Relaxed surfaces of CuPt3O4 (Cmmm)

Miller indices refer to the conventional cell with roughly a = 6.1 Å, b = 6.2 Å, c = 5.3 Å. A slab's termination, or an adsorbate's site, needn't be the most stable one. Unless it was free, the lattice is the bulk crystal's, which may come from another functional.

A (201) slab (4 Cu, 16 O and 12 Pt atoms, net moment 0.6 μB), relaxed in RPBE:
32
Lattice="6.3111 0 0 3.1555 6.2077 0 0 0 23.5868" pbc="T T F"
O 3.156 4.931 7.224
O 6.311 4.903 7.238
Cu 6.311 3.05 7.707
Pt 3.156 3.032 7.789
Pt 4.738 6.035 7.889
Pt 7.884 6.035 7.889
O 6.311 1.123 8.392
O 3.156 1.049 8.467
O 3.156 3.419 9.869
O 6.311 3.454 9.863
Pt 6.311 1.521 10.426
Cu 3.156 1.47 10.451
Pt 4.731 4.596 10.517
Pt 7.892 4.596 10.517
O 3.156 5.792 11.141
O 6.311 5.78 11.158
O 3.156 1.949 12.446
O 6.311 1.961 12.428
Cu 6.311 0.063 13.136
Pt 4.731 3.144 13.07
Pt 7.892 3.144 13.07
Pt 3.156 0.012 13.16
O 3.156 4.321 13.718
O 6.311 4.287 13.724
O 6.311 0.484 15.12
O 3.156 0.41 15.195
Pt 1.573 1.705 15.698
Pt 4.738 1.705 15.698
Pt 3.156 4.709 15.798
Cu 6.311 4.691 15.88
O 6.311 2.837 16.348
O 3.156 2.81 16.363

A (201) slab with H2O added as an adsorbate (4 Cu, 2 H, 17 O and 12 Pt atoms, net moment 0.4 μB), relaxed in RPBE with the first 16 atoms held:
35
Lattice="6.3111 0 0 3.1555 6.2077 0 0 0 23.5868" pbc="T T F"
O 3.156 4.931 5.974
O 6.311 4.903 5.988
Pt 3.156 3.032 6.539
Cu 6.311 3.05 6.457
Pt 4.738 6.035 6.639
Pt 7.884 6.035 6.639
O 6.311 1.123 7.142
O 3.156 1.049 7.217
O 3.156 3.419 8.619
O 6.311 3.454 8.613
Cu 3.156 1.47 9.201
Pt 6.311 1.521 9.176
Pt 4.731 4.596 9.267
Pt 7.892 4.596 9.267
O 3.156 5.792 9.891
O 6.311 5.78 9.908
O 3.156 1.939 11.206
O 6.312 1.953 11.179
Pt 4.733 3.129 11.83
Pt 7.889 3.13 11.827
Cu 6.317 0.044 11.881
Pt 6.312 6.206 11.913
O 3.153 4.307 12.526
O 6.312 4.271 12.477
O 6.323 0.45 13.867
O 3.166 0.372 13.955
Pt 1.582 1.65 14.484
Pt 4.751 1.654 14.47
Pt 3.168 4.673 14.528
Cu 6.325 4.643 14.612
O 6.319 2.795 15.136
O 3.17 2.755 15.161
O 3.211 4.964 16.68
H 3.314 4.004 16.876
H 4.079 5.37 16.868

A (201) slab with NH3 added as an adsorbate (4 Cu, 3 H, 1 N, 16 O and 12 Pt atoms, net moment 0.4 μB), relaxed in RPBE with the first 16 atoms held:
36
Lattice="6.3111 0 0 3.1555 6.2077 0 0 0 23.5868" pbc="T T F"
O 3.156 4.931 5.974
O 6.311 4.903 5.988
Pt 3.156 3.032 6.539
Cu 6.311 3.05 6.457
Pt 4.738 6.035 6.639
Pt 7.884 6.035 6.639
O 6.311 1.123 7.142
O 3.156 1.049 7.217
O 3.156 3.419 8.619
O 6.311 3.454 8.613
Cu 3.156 1.47 9.201
Pt 6.311 1.521 9.176
Pt 4.731 4.596 9.267
Pt 7.892 4.596 9.267
O 3.156 5.792 9.891
O 6.311 5.78 9.908
O 3.155 1.943 11.202
O 6.311 1.952 11.179
Pt 4.733 3.134 11.822
Pt 7.889 3.134 11.822
Pt 3.156 0.005 11.91
Cu 6.311 0.038 11.888
O 3.156 4.3 12.526
O 6.311 4.275 12.472
O 3.156 0.397 13.95
O 6.311 0.474 13.87
Pt 1.575 1.682 14.475
Pt 4.737 1.683 14.476
Pt 3.155 4.706 14.55
Cu 6.31 4.671 14.608
O 6.311 2.823 15.143
O 3.155 2.777 15.167
N 3.153 5.191 16.568
H 8.624 5.723 16.812
H 3.972 5.757 16.807
H 3.172 4.316 17.102
